Relaxed surfaces of ZnPd2Al (I4/mmm)

Miller indices refer to the conventional cell with roughly a = 4.3 Å, c = 12.2 Å. A slab's termination, or an adsorbate's site, needn't be the most stable one. Unless it was free, the lattice is the bulk crystal's, which may come from another functional.

A (100) slab (8 Al, 16 Pd and 8 Zn atoms), relaxed in RPBE:
32
Lattice="4.3807 0 0 0 12.392 0 0 0 20.851" pbc="T T F"
Zn 0 1.561 7.034
Zn 0 10.831 7.034
Pd 2.19 3.16 7.234
Al 0 4.659 7.179
Pd 2.19 6.196 7.193
Al 0 7.733 7.179
Pd 2.19 9.232 7.234
Pd 2.19 0 7.272
Pd 0 0 9.335
Al 2.19 1.584 9.275
Zn 2.19 4.682 9.336
Zn 2.19 7.71 9.336
Al 2.19 10.808 9.275
Pd 0 3.1 9.386
Pd 0 6.196 9.448
Pd 0 9.292 9.386
Pd 2.19 0 11.403
Zn 0 1.514 11.515
Pd 2.19 3.096 11.465
Pd 2.19 6.196 11.516
Pd 2.19 9.296 11.465
Zn 0 10.878 11.515
Al 0 4.612 11.576
Al 0 7.78 11.576
Pd 0 3.036 13.617
Pd 0 6.196 13.579
Pd 0 9.356 13.617
Pd 0 0 13.658
Al 2.19 1.537 13.672
Al 2.19 10.855 13.672
Zn 2.19 4.635 13.817
Zn 2.19 7.757 13.817

A (100) slab with H added as an adsorbate (16 Al, 1 H, 32 Pd and 16 Zn atoms), relaxed in RPBE with the first 32 atoms held:
65
Lattice="8.7613 0 0 0 12.392 0 0 0 20.851" pbc="T T F"
Zn 0 1.561 5.784
Zn 4.381 1.561 5.784
Zn 0 10.831 5.784
Zn 4.381 10.831 5.784
Al 0 4.659 5.929
Al 4.381 4.659 5.929
Pd 2.19 6.196 5.943
Pd 6.571 6.196 5.943
Al 0 7.733 5.929
Al 4.381 7.733 5.929
Pd 2.19 0 6.022
Pd 6.571 0 6.022
Pd 2.19 3.16 5.984
Pd 6.571 3.16 5.984
Pd 2.19 9.232 5.984
Pd 6.571 9.232 5.984
Al 2.19 1.584 8.025
Al 6.571 1.584 8.025
Al 2.19 10.808 8.025
Al 6.571 10.808 8.025
Pd 0 0 8.085
Pd 4.381 0 8.085
Pd 0 3.1 8.136
Pd 4.381 3.1 8.136
Zn 2.19 4.682 8.086
Zn 6.571 4.682 8.086
Zn 2.19 7.71 8.086
Zn 6.571 7.71 8.086
Pd 0 9.292 8.136
Pd 4.381 9.292 8.136
Pd 0 6.196 8.198
Pd 4.381 6.196 8.198
Pd 2.182 0.001 10.135
Pd 6.573 12.389 10.133
Pd 2.188 3.099 10.215
Pd 6.571 3.1 10.228
Pd 2.18 9.302 10.211
Pd 6.572 9.306 10.209
Zn 4.38 1.506 10.254
Zn 8.757 1.537 10.285
Al 4.366 4.616 10.331
Al 8.76 4.604 10.29
Pd 2.175 6.189 10.266
Pd 6.58 6.189 10.273
Al 4.377 7.789 10.316
Al 8.756 7.767 10.349
Zn 4.375 10.879 10.258
Zn 8.758 10.883 10.268
Pd 4.366 6.22 12.321
Pd 8.756 0.025 12.406
Al 2.18 1.53 12.406
Al 6.556 1.523 12.415
Pd 4.363 3.018 12.356
Pd 8.727 3.096 12.422
Pd 8.727 6.102 12.372
Pd 4.373 9.36 12.363
Pd 8.756 9.355 12.366
Al 2.183 10.86 12.413
Al 6.563 10.859 12.415
Pd 4.373 12.384 12.397
Zn 2.168 7.758 12.54
Zn 6.568 7.765 12.545
Zn 2.246 4.63 12.58
Zn 6.485 4.629 12.555
H 0.44 4.599 13.382

A (100) slab with H added as an adsorbate (16 Al, 1 H, 32 Pd and 16 Zn atoms), relaxed in RPBE with the first 32 atoms held:
65
Lattice="8.7613 0 0 0 12.392 0 0 0 20.851" pbc="T T F"
Zn 0 1.561 5.784
Zn 4.381 1.561 5.784
Zn 0 10.831 5.784
Zn 4.381 10.831 5.784
Al 0 4.659 5.929
Al 4.381 4.659 5.929
Pd 2.19 6.196 5.943
Pd 6.571 6.196 5.943
Al 0 7.733 5.929
Al 4.381 7.733 5.929
Pd 2.19 0 6.022
Pd 6.571 0 6.022
Pd 2.19 3.16 5.984
Pd 6.571 3.16 5.984
Pd 2.19 9.232 5.984
Pd 6.571 9.232 5.984
Al 2.19 1.584 8.025
Al 6.571 1.584 8.025
Al 2.19 10.808 8.025
Al 6.571 10.808 8.025
Pd 0 0 8.085
Pd 4.381 0 8.085
Pd 0 3.1 8.136
Pd 4.381 3.1 8.136
Zn 2.19 4.682 8.086
Zn 6.571 4.682 8.086
Zn 2.19 7.71 8.086
Zn 6.571 7.71 8.086
Pd 0 9.292 8.136
Pd 4.381 9.292 8.136
Pd 0 6.196 8.198
Pd 4.381 6.196 8.198
Pd 2.186 12.391 10.134
Pd 6.576 12.391 10.134
Pd 2.189 3.098 10.219
Pd 6.572 3.098 10.219
Pd 2.186 9.304 10.21
Pd 6.576 9.304 10.21
Zn 0 1.535 10.281
Zn 4.381 1.506 10.255
Al 0 4.603 10.291
Al 4.381 4.615 10.328
Pd 2.179 6.19 10.268
Pd 6.583 6.19 10.268
Al 0 7.77 10.343
Al 4.381 7.789 10.317
Zn 0 10.882 10.267
Zn 4.381 10.879 10.258
Pd 4.381 6.214 12.32
Pd 0 0.027 12.403
Al 2.194 1.526 12.412
Al 6.567 1.526 12.412
Pd 4.381 3.022 12.357
Pd 0 3.094 12.421
Pd 0 6.099 12.371
Pd 0 9.352 12.363
Pd 4.381 9.36 12.363
Al 2.19 10.859 12.413
Al 6.571 10.859 12.413
Pd 4.381 12.385 12.398
Zn 2.182 7.76 12.543
Zn 6.58 7.76 12.543
Zn 2.251 4.629 12.561
Zn 6.51 4.629 12.561
H 0 4.596 13.427

A (100) slab with H added as an adsorbate (16 Al, 1 H, 32 Pd and 16 Zn atoms), relaxed in RPBE with the first 32 atoms held:
65
Lattice="8.7613 0 0 0 12.392 0 0 0 20.851" pbc="T T F"
Zn 0 1.561 5.784
Zn 4.381 1.561 5.784
Zn 0 10.831 5.784
Zn 4.381 10.831 5.784
Al 0 4.659 5.929
Al 4.381 4.659 5.929
Pd 2.19 6.196 5.943
Pd 6.571 6.196 5.943
Al 0 7.733 5.929
Al 4.381 7.733 5.929
Pd 2.19 0 6.022
Pd 6.571 0 6.022
Pd 2.19 3.16 5.984
Pd 6.571 3.16 5.984
Pd 2.19 9.232 5.984
Pd 6.571 9.232 5.984
Al 2.19 1.584 8.025
Al 6.571 1.584 8.025
Al 2.19 10.808 8.025
Al 6.571 10.808 8.025
Pd 0 0 8.085
Pd 4.381 0 8.085
Pd 0 3.1 8.136
Pd 4.381 3.1 8.136
Zn 2.19 4.682 8.086
Zn 6.571 4.682 8.086
Zn 2.19 7.71 8.086
Zn 6.571 7.71 8.086
Pd 0 9.292 8.136
Pd 4.381 9.292 8.136
Pd 0 6.196 8.198
Pd 4.381 6.196 8.198
Pd 2.187 0.006 10.154
Pd 6.578 0.006 10.166
Zn 0.003 1.508 10.243
Pd 2.177 3.087 10.219
Pd 6.583 3.088 10.228
Pd 2.183 9.302 10.205
Pd 6.573 9.302 10.203
Zn 4.378 1.517 10.253
Al 4.378 4.618 10.319
Al 8.759 4.61 10.338
Pd 2.181 6.201 10.261
Pd 6.57 6.202 10.26
Al 4.377 7.782 10.318
Al 8.757 7.784 10.334
Zn 0 10.892 10.275
Zn 4.382 10.876 10.255
Pd 4.372 6.205 12.325
Pd 8.753 6.189 12.333
Al 2.249 1.533 12.386
Al 6.481 1.532 12.388
Pd 8.714 2.985 12.401
Pd 4.362 3.061 12.36
Pd 4.371 9.346 12.355
Pd 8.754 9.375 12.369
Al 2.178 10.844 12.411
Al 6.551 10.84 12.424
Pd 4.355 12.374 12.399
Pd 8.706 0.031 12.454
Zn 2.173 4.635 12.541
Zn 6.563 7.767 12.55
Zn 6.559 4.639 12.552
Zn 2.178 7.766 12.552
H 0.58 1.513 13.376

A (100) slab with H added as an adsorbate (16 Al, 1 H, 32 Pd and 16 Zn atoms), relaxed in RPBE with the first 32 atoms held:
65
Lattice="8.7613 0 0 0 12.392 0 0 0 20.851" pbc="T T F"
Zn 0 1.561 5.784
Zn 4.381 1.561 5.784
Zn 0 10.831 5.784
Zn 4.381 10.831 5.784
Al 0 4.659 5.929
Al 4.381 4.659 5.929
Pd 2.19 6.196 5.943
Pd 6.571 6.196 5.943
Al 0 7.733 5.929
Al 4.381 7.733 5.929
Pd 2.19 0 6.022
Pd 6.571 0 6.022
Pd 2.19 3.16 5.984
Pd 6.571 3.16 5.984
Pd 2.19 9.232 5.984
Pd 6.571 9.232 5.984
Al 2.19 1.584 8.025
Al 6.571 1.584 8.025
Al 2.19 10.808 8.025
Al 6.571 10.808 8.025
Pd 0 0 8.085
Pd 4.381 0 8.085
Pd 0 3.1 8.136
Pd 4.381 3.1 8.136
Zn 2.19 4.682 8.086
Zn 6.571 4.682 8.086
Zn 2.19 7.71 8.086
Zn 6.571 7.71 8.086
Pd 0 9.292 8.136
Pd 4.381 9.292 8.136
Pd 0 6.196 8.198
Pd 4.381 6.196 8.198
Pd 2.173 0 10.138
Pd 6.549 0 10.138
Pd 2.163 3.107 10.234
Pd 6.545 3.09 10.215
Pd 2.19 6.196 10.235
Pd 2.163 9.285 10.234
Pd 6.545 9.302 10.215
Zn 4.355 1.518 10.262
Zn 8.74 1.509 10.257
Al 4.362 4.613 10.323
Al 8.753 4.604 10.321
Pd 6.615 6.196 10.289
Al 4.362 7.779 10.323
Al 8.753 7.788 10.321
Zn 4.355 10.874 10.262
Zn 8.74 10.883 10.257
Pd 4.373 6.196 12.306
Pd 4.333 0 12.397
Pd 8.711 0 12.402
Al 2.144 1.526 12.423
Al 6.511 1.531 12.415
Pd 4.318 3.046 12.369
Pd 8.712 3.016 12.355
Pd 8.684 6.196 12.367
Pd 4.318 9.346 12.369
Pd 8.712 9.376 12.355
Al 2.144 10.866 12.423
Al 6.511 10.861 12.415
Zn 6.519 4.611 12.558
Zn 2.147 4.65 12.58
Zn 2.147 7.742 12.58
Zn 6.519 7.781 12.558
H 1.152 6.196 13.551

A (100) slab with CO added as an adsorbate (16 Al, 1 C, 1 O, 32 Pd and 16 Zn atoms), relaxed in RPBE with the first 32 atoms held:
66
Lattice="8.7613 0 0 0 12.392 0 0 0 20.851" pbc="T T F"
Zn 0 1.561 5.784
Zn 4.381 1.561 5.784
Zn 0 10.831 5.784
Zn 4.381 10.831 5.784
Al 0 4.659 5.929
Al 4.381 4.659 5.929
Pd 2.19 6.196 5.943
Pd 6.571 6.196 5.943
Al 0 7.733 5.929
Al 4.381 7.733 5.929
Pd 2.19 0 6.022
Pd 6.571 0 6.022
Pd 2.19 3.16 5.984
Pd 6.571 3.16 5.984
Pd 2.19 9.232 5.984
Pd 6.571 9.232 5.984
Al 2.19 1.584 8.025
Al 6.571 1.584 8.025
Al 2.19 10.808 8.025
Al 6.571 10.808 8.025
Pd 0 0 8.085
Pd 4.381 0 8.085
Pd 0 3.1 8.136
Pd 4.381 3.1 8.136
Zn 2.19 4.682 8.086
Zn 6.571 4.682 8.086
Zn 2.19 7.71 8.086
Zn 6.571 7.71 8.086
Pd 0 9.292 8.136
Pd 4.381 9.292 8.136
Pd 0 6.196 8.198
Pd 4.381 6.196 8.198
Pd 2.194 0 10.136
Pd 6.568 0 10.136
Pd 2.184 3.081 10.209
Pd 6.577 3.081 10.209
Pd 2.184 9.311 10.209
Pd 6.577 9.311 10.209
Zn 0 1.501 10.255
Zn 4.381 1.512 10.255
Al 0 4.63 10.341
Al 4.381 4.598 10.319
Pd 2.142 6.196 10.305
Pd 6.619 6.196 10.305
Al 0 7.763 10.341
Al 4.381 7.795 10.319
Zn 0 10.891 10.255
Zn 4.381 10.881 10.255
Pd 0 3.01 12.344
Pd 4.381 6.196 12.302
Pd 0 9.382 12.344
Pd 0 0 12.407
Pd 4.381 0 12.398
Al 2.193 1.517 12.425
Al 6.568 1.517 12.425
Pd 4.381 3.012 12.366
Pd 4.381 9.38 12.366
Al 2.193 10.875 12.425
Al 6.568 10.875 12.425
Zn 2.227 4.59 12.509
Zn 6.534 4.59 12.509
Zn 2.227 7.802 12.509
Zn 6.534 7.802 12.509
Pd 0 6.196 12.567
C 0 6.196 14.526
O 0 6.195 15.679

A (100) slab with CO added as an adsorbate (16 Al, 1 C, 1 O, 32 Pd and 16 Zn atoms), relaxed in RPBE with the first 32 atoms held:
66
Lattice="8.7613 0 0 0 12.392 0 0 0 20.851" pbc="T T F"
Zn 0 1.561 5.784
Zn 4.381 1.561 5.784
Zn 0 10.831 5.784
Zn 4.381 10.831 5.784
Al 0 4.659 5.929
Al 4.381 4.659 5.929
Pd 2.19 6.196 5.943
Pd 6.571 6.196 5.943
Al 0 7.733 5.929
Al 4.381 7.733 5.929
Pd 2.19 0 6.022
Pd 6.571 0 6.022
Pd 2.19 3.16 5.984
Pd 6.571 3.16 5.984
Pd 2.19 9.232 5.984
Pd 6.571 9.232 5.984
Al 2.19 1.584 8.025
Al 6.571 1.584 8.025
Al 2.19 10.808 8.025
Al 6.571 10.808 8.025
Pd 0 0 8.085
Pd 4.381 0 8.085
Pd 0 3.1 8.136
Pd 4.381 3.1 8.136
Zn 2.19 4.682 8.086
Zn 6.571 4.682 8.086
Zn 2.19 7.71 8.086
Zn 6.571 7.71 8.086
Pd 0 9.292 8.136
Pd 4.381 9.292 8.136
Pd 0 6.196 8.198
Pd 4.381 6.196 8.198
Pd 2.183 -0.001 10.136
Pd 6.579 0 10.136
Zn 4.381 1.499 10.246
Pd 2.174 3.094 10.234
Pd 6.588 3.094 10.234
Pd 2.179 9.306 10.211
Pd 6.583 9.306 10.211
Zn 0 1.533 10.294
Al 0 4.603 10.265
Al 4.381 4.62 10.329
Pd 2.152 6.199 10.278
Pd 6.609 6.199 10.278
Al 4.381 7.803 10.299
Zn 0 10.889 10.278
Zn 4.381 10.877 10.256
Al 0 7.781 10.367
Pd 4.381 6.294 12.312
Pd -0.001 0.039 12.421
Al 2.191 1.508 12.421
Al 6.571 1.51 12.422
Pd 4.38 2.966 12.353
Pd 0 6.02 12.431
Pd 0.001 9.37 12.38
Pd 4.381 9.361 12.362
Al 2.194 10.856 12.42
Al 6.568 10.856 12.42
Pd 4.382 12.369 12.399
Pd 0.002 3.136 12.478
Zn 2.363 4.638 12.48
Zn 6.398 4.638 12.481
Zn 2.16 7.778 12.552
Zn 6.602 7.777 12.552
C 0.006 4.594 14.014
O 0.008 4.607 15.184
